Relaxed surfaces of SrMoO4 (I41/a)

Miller indices refer to the conventional cell with roughly a = 5.4 Å, c = 12.0 Å. A slab's termination, or an adsorbate's site, needn't be the most stable one. Unless it was free, the lattice is the bulk crystal's, which may come from another functional.

A (001) slab (4 Mo, 16 O and 4 Sr atoms), relaxed in r2SCAN:
24
Lattice="5.4108 0 0 0 5.4108 0 0 0 26.3439" pbc="T T F"
O 3.884 0.524 7.769
O 1.526 2.182 7.769
Sr 0 4.058 8.737
Mo 2.705 1.353 8.763
O 1.857 0.06 9.685
O 3.554 2.646 9.685
O 4.622 0.074 10.694
O 0.789 2.631 10.694
Mo 0 1.353 11.65
Sr 2.705 4.058 11.676
O 1.262 0.604 12.64
O 4.149 2.101 12.64
O 1.262 3.309 13.704
O 4.149 4.807 13.704
Sr 2.705 1.353 14.668
Mo 0 4.058 14.694
O 4.622 2.78 15.65
O 0.789 5.336 15.65
O 1.857 2.765 16.659
O 3.554 5.351 16.659
Sr 0 1.353 17.607
Mo 2.705 4.058 17.581
O 3.884 3.229 18.575
O 1.526 4.887 18.575

A (112) slab (8 Mo, 32 O and 8 Sr atoms), relaxed in r2SCAN:
48
Lattice="7.1102 0 0 0 7.652 0 0 0 28.5399" pbc="T T F"
O 5.117 6.941 7.749
O 1.278 7.252 8.595
O 3.425 1.462 8.837
O 0.781 2.484 9.095
Mo 1.824 1.046 9.417
Mo 5.326 6.631 9.405
Sr 1.665 4.899 9.516
O 6.333 5.134 9.526
Sr 5.419 2.736 9.565
O 3.733 6.188 10.101
O 5.987 0.433 10.249
O 3.22 3.333 10.931
O 1.842 0.667 11.172
O 6.234 3.324 11.847
O 1.294 5.184 11.981
O 5.792 6.186 12.434
Sr 6.848 0.925 12.642
Sr 3.285 6.717 12.613
Mo 3.256 2.891 12.651
Mo 6.825 4.773 12.684
O 4.294 1.462 12.827
O 1.663 2.53 13.35
O 3.895 4.298 13.522
O 1.17 7.049 14.12
O 6.875 4.429 14.42
O 4.149 7.18 15.018
O 6.381 1.296 15.19
O 3.751 2.364 15.713
Mo 4.788 0.935 15.889
Sr 1.197 2.901 15.898
Sr 4.759 4.761 15.927
Mo 1.219 6.705 15.856
O 2.252 5.292 16.106
O 6.75 6.294 16.559
O 1.81 0.502 16.693
O 6.202 3.159 17.368
O 4.824 0.493 17.609
O 2.057 3.393 18.291
O 4.312 5.29 18.439
Sr 2.626 1.09 18.975
O 1.712 6.344 19.014
Sr 6.379 6.579 19.024
Mo 6.22 2.78 19.123
Mo 2.718 4.847 19.135
O 0.153 1.342 19.445
O 4.619 2.364 19.703
O 6.766 4.226 19.945
O 2.927 4.537 20.791

A (101) slab (6 Mo, 24 O and 6 Sr atoms), relaxed in r2SCAN:
36
Lattice="5.4108 0 0 -2.7054 6.5754 0 0 0 28.9618" pbc="T T F"
O 3.006 2.092 7.681
Sr 1.407 0.194 7.985
O -0.771 4.397 8.048
O 2.004 5.479 8.594
Mo 4.059 2.929 8.817
O 0.056 1.867 9.135
O 2.764 0.36 9.984
Mo 1.353 5.728 10.198
O 3.252 3.304 10.365
O 0.597 4.296 10.929
O 2.683 6.299 11.231
Sr 1.348 1.906 11.415
Sr -1.357 4.593 12.602
O 2.8 0.158 12.791
O -0.614 2.179 13.103
O 2.102 3.135 13.523
Mo 4.066 0.755 13.873
O 2.647 6.141 14.143
O 0.059 4.68 14.818
Mo 1.345 3.491 15.089
O 3.309 1.111 15.439
O 0.614 2.067 15.859
O 2.611 4.088 16.171
Sr -1.349 6.228 16.36
Sr 4.063 2.34 17.547
O 0.022 4.522 17.731
O 2.108 6.525 18.033
O 2.159 0.942 18.597
Mo 1.353 5.093 18.764
O 2.647 3.886 18.978
O -0.056 2.379 19.827
Mo 1.352 1.317 20.145
O 0.702 5.342 20.368
O -1.934 6.424 20.914
Sr -1.407 4.052 20.977
O 2.405 2.154 21.281

A (114) slab (10 Mo, 40 O and 10 Sr atoms), relaxed in r2SCAN:
60
Lattice="7.652 0 0 3.826 9.7196 0 0 0 28.0187" pbc="T T F"
O 8.173 1.422 7.828
O 5.253 1.095 8.072
O 8.471 5.445 8.23
Sr 2.859 1.542 8.793
Mo 6.719 1.801 8.755
O 6.448 3.541 8.847
Mo 8.718 5.046 9.862
O 1.556 3.313 9.99
O 8.031 8.179 10.047
Sr 4.943 5.06 10.073
O 2.536 5.97 10.347
O 7.011 1.083 10.384
O 5.204 7.54 10.399
O 4.362 2.554 10.599
O 2.426 0.404 10.919
O 7.269 5.434 10.884
Mo 6.632 8.383 11.064
Sr 10.436 8.384 11.059
Sr 0.947 2.03 12.203
Mo 4.775 2.012 12.241
O 5.109 0.275 12.372
O 4.363 5.087 12.485
O 7.015 7.837 12.716
O 6.213 2.918 12.752
O 9.151 4.478 12.892
O 4.407 9.217 12.902
O 3.362 2.328 13.26
O 10.15 7.117 13.301
Sr 6.772 5.373 13.425
Mo 2.904 5.395 13.454
Mo 4.748 8.703 14.565
Sr 8.532 8.725 14.594
O 5.154 6.982 14.718
O 8.116 2.051 14.758
O 3.244 4.881 15.117
O 6.153 9.62 15.127
O 5.265 1.461 15.266
O 8.289 6.261 15.303
O 10.941 9.011 15.534
O 6.369 4.104 15.647
Sr 2.879 2.349 15.816
Mo 6.703 2.366 15.777
Sr 4.868 5.714 16.96
Mo 8.672 5.715 16.955
O 9.052 3.975 17.099
O 8.035 8.664 17.135
O 7.116 1.824 17.419
O 4.467 3.295 17.634
O 10.1 6.558 17.62
O 5.116 8.128 17.671
Sr 10.361 9.038 17.946
O 2.27 1.065 18.029
O 7.273 5.919 17.971
Mo 6.586 9.052 18.157
O 5.03 0.837 19.172
Sr 8.619 2.836 19.226
Mo 4.759 2.577 19.263
O 6.833 8.653 19.788
O 6.225 3.283 19.947
O 3.305 2.956 20.19
